Relaxed structures: P-43m Cu3TaS4(100) on P-43m Cu3NbSe4(100)

2 cells of Cu3TaS4(100) on 2 of Cu3NbSe4(100), with [011] along [011]; the film is strained by +3.2% and +3.2% in the plane and −0.9% along its normal. The learned potential PET-MAD placed the film on the substrate, for up to three pairs of terminations. DFT then relaxed up to 6 Å on each side of the interface, with the rest of the substrate held and the rest of the film rigid, and the same atoms of each slab alone.

The interface (48 Cu, 8 Nb, 32 S, 32 Se and 8 Ta atoms), relaxed in r2SCAN+rVV10:
128
Lattice="5.6223 5.6223 0 -5.6223 5.6223 0 0 0 57.6" pbc="T T F"
Cu 2.804 2.813 7.06
Se 1.373 1.376 8.195
Se -1.383 4.239 8.174
Se 1.382 7.003 8.171
Se -1.377 9.865 8.194
Nb 2.81 8.432 9.505
Nb 2.809 2.81 9.644
Cu -0.012 2.856 9.597
Cu -2.77 5.608 9.594
Cu 2.76 5.633 9.596
Cu 0.01 8.381 9.596
Se 1.393 4.223 11.031
Se -1.401 7.014 11.03
Se 4.21 7.029 10.966
Se 1.406 9.831 10.966
Cu -2.811 2.811 12.388
Cu 2.811 2.811 12.388
Se 1.397 1.397 13.785
Se -1.397 4.226 13.785
Se 4.226 4.226 13.785
Se 1.397 7.019 13.785
Nb -2.811 2.811 15.199
Cu 0 2.811 15.199
Nb 2.811 2.811 15.199
Cu -2.811 5.622 15.199
Cu 2.811 5.622 15.199
Cu 0 8.433 15.199
Se -1.397 1.397 16.614
Se -4.226 4.226 16.614
Se 1.397 4.226 16.614
Se -1.397 7.019 16.614
Cu -2.811 2.811 18.011
Cu 2.811 2.811 18.011
Se 1.397 1.397 19.407
Se -1.397 4.226 19.407
Se 4.226 4.226 19.407
Se 1.397 7.019 19.407
Nb -2.811 2.811 20.822
Cu 0 2.811 20.822
Nb 2.811 2.811 20.822
Cu -2.811 5.622 20.822
Cu 2.811 5.622 20.822
Cu 0 8.433 20.822
Se -1.397 1.397 22.236
Se -4.226 4.226 22.236
Se 1.397 4.226 22.236
Se -1.397 7.019 22.236
Cu 2.81 2.81 23.625
Cu 2.809 8.431 23.625
Se 1.392 1.393 25.013
Se -1.398 4.224 25.015
Se 4.225 4.224 25.016
Se 1.392 7.014 25.013
Cu -0.003 2.807 26.427
Nb 2.808 2.808 26.425
Cu -2.816 5.619 26.427
Cu 2.807 5.619 26.427
Cu -0.003 8.428 26.427
Nb 2.808 8.43 26.425
Se 1.389 4.224 27.838
Se -1.399 7.012 27.838
Se 4.224 7.013 27.838
Se 1.39 9.847 27.837
Cu 2.803 2.804 29.21
Cu 2.804 8.427 29.21
S 1.454 1.456 30.616
S -1.474 4.151 30.619
S 4.147 4.15 30.618
S 1.454 7.079 30.615
Cu -0.011 2.801 31.922
Ta 2.8 2.803 31.919
Cu -2.823 5.614 31.923
Cu 2.799 5.614 31.922
Cu -0.011 8.424 31.921
Ta 2.8 8.425 31.919
S 1.453 4.147 33.225
S -1.477 7.079 33.225
S 4.145 7.079 33.225
S 1.452 9.769 33.225
Cu 2.797 2.801 34.618
Cu 2.797 8.423 34.618
S -1.49 4.155 36.012
S 4.132 4.155 36.012
S -4.16 7.069 36.013
S 1.462 7.069 36.013
Cu -0.011 2.799 37.308
Ta 2.799 2.799 37.319
Cu -2.831 5.61 37.335
Cu 2.791 5.61 37.335
Cu -0.011 8.421 37.308
Ta 2.799 8.422 37.319
S 1.441 4.132 38.626
S -1.474 7.084 38.628
S 4.148 7.084 38.628
S 1.441 9.755 38.626
Cu 2.795 2.799 40.017
Cu 2.795 8.421 40.017
S -1.49 4.155 41.409
S 4.132 4.155 41.409
S -4.16 7.069 41.41
S 1.462 7.069 41.41
Cu -0.011 2.799 42.705
Ta 2.799 2.799 42.716
Cu -2.831 5.61 42.732
Cu 2.791 5.61 42.732
Cu -0.011 8.421 42.705
Ta 2.799 8.422 42.716
S 1.441 4.132 44.023
S -1.474 7.084 44.025
S 4.148 7.084 44.025
S 1.441 9.755 44.023
Cu 2.787 8.413 45.373
Cu 2.79 2.794 45.455
S -1.489 4.138 46.742
S 1.45 7.073 46.748
S 4.116 4.117 46.861
S -4.151 7.093 46.862
Ta 2.797 8.415 48.039
Cu -0.016 2.88 48.062
Cu -2.745 5.601 48.073
Cu 2.707 5.606 48.073
Cu -0.013 8.335 48.073
Ta -2.826 8.414 48.231
S 1.385 4.197 49.362
S -1.418 7.004 49.364
S 4.142 7.063 49.388
S 1.443 9.764 49.385
Cu 2.78 8.401 50.553

The strained slab of P-43m Cu3TaS4(100) alone (24 Cu, 32 S and 8 Ta atoms), relaxed in r2SCAN+rVV10:
64
Lattice="5.6223 5.6223 0 -5.6223 5.6223 0 0 0 34.56" pbc="T T F"
Cu 2.793 2.795 6.73
S 1.446 1.448 7.899
S 4.14 4.143 7.898
S -1.428 4.197 7.924
S 1.393 7.018 7.924
Ta 2.793 8.418 9.081
Cu -0.022 2.871 9.227
Cu -2.752 5.603 9.228
Cu 2.714 5.612 9.229
Cu -0.012 8.34 9.228
Ta 2.793 2.796 9.256
S 4.124 7.088 10.448
S 1.463 9.748 10.448
S 1.444 4.143 10.547
S -1.48 7.071 10.547
Cu 2.794 8.418 11.841
Cu 2.793 2.796 11.912
S 4.128 4.15 13.275
S -1.494 4.15 13.275
S -4.164 7.065 13.276
S 1.458 7.065 13.276
Cu -0.015 2.794 14.571
Ta 2.795 2.795 14.582
Cu -2.835 5.605 14.598
Cu 2.787 5.605 14.598
Cu -0.015 8.416 14.571
Ta 2.795 8.417 14.582
S 1.438 4.128 15.89
S -1.478 7.08 15.892
S 4.145 7.079 15.892
S 1.438 9.75 15.89
Cu 2.791 2.794 17.28
Cu 2.791 8.416 17.28
S 4.128 4.15 18.672
S -1.494 4.15 18.672
S -4.164 7.065 18.674
S 1.458 7.065 18.674
Cu -0.015 2.794 19.968
Ta 2.795 2.795 19.979
Cu -2.835 5.605 19.995
Cu 2.787 5.605 19.995
Cu -0.015 8.416 19.968
Ta 2.795 8.417 19.979
S 1.438 4.128 21.287
S -1.478 7.08 21.289
S 4.145 7.079 21.289
S 1.438 9.75 21.287
Cu 2.783 8.408 22.636
Cu 2.787 2.789 22.718
S -1.492 4.133 24.005
S 1.447 7.069 24.011
S 4.112 4.112 24.125
S -4.154 7.088 24.125
Cu -0.019 2.875 25.325
Cu -2.748 5.596 25.337
Cu 2.703 5.601 25.336
Cu -0.016 8.33 25.336
Ta 2.793 8.41 25.303
Ta -2.829 8.409 25.495
S 1.381 4.192 26.625
S -1.421 6.999 26.627
S 1.439 9.759 26.649
S 4.139 7.058 26.651
Cu 2.776 8.396 27.816
